Relaxed point defects in Na2SiO3 (P63mc)

Each is one defect in a periodic cell, named by the atoms that it adds and removes. Nearby atoms may have rearranged, and its site needn't be the most stable one. Unless it was free, the lattice is the bulk crystal's, which may come from another functional.

One interstitial Na atom (Na13O18Si6), relaxed in r2SCAN with the lattice free:
37
Lattice="0.0286 -0.1001 5.8679 3.278 7.946 -0.092 -9.8323 1.8928 -0.0645" pbc="T T T"
Na -0.276 7.91 0.014
Si -4.619 3.04 0.088
O -0.818 3.971 0.659
Na -3.275 6.414 0.761
O -5.8 6.1 1.264
O -7.974 3.436 1.397
O -4.53 3.094 1.684
O 2.116 7.202 1.974
Si -0.847 4.269 2.221
Na -6.411 2.111 2.372
Na -7.573 5.333 2.534
O -2.074 5.396 2.561
O -0.471 7.491 2.634
O -3.143 7.812 2.594
Na -5.706 7.898 2.569
O 0.568 5.066 2.692
Na 0.12 1.081 2.773
Na -4.536 5.002 2.897
Na -3.127 1.885 2.958
Si 0.98 6.683 2.975
O -1.05 3.038 3.237
Si -1.944 6.949 3.224
O 1.288 6.816 4.537
O -5.622 6.838 4.555
Na -3.844 8.393 4.747
O -8.696 2.538 4.77
Na -2.21 4.339 4.849
O -2.016 6.797 4.818
O -7.225 4.808 5.128
O -3.431 2.125 5.218
O -4.561 4.521 5.306
Na 0.894 4.651 5.266
Na -1.025 1.906 5.393
O -6.133 2.431 5.5
Si -5.822 5.627 5.577
Si -7.603 3.253 5.706
Na -6.711 8.747 5.68
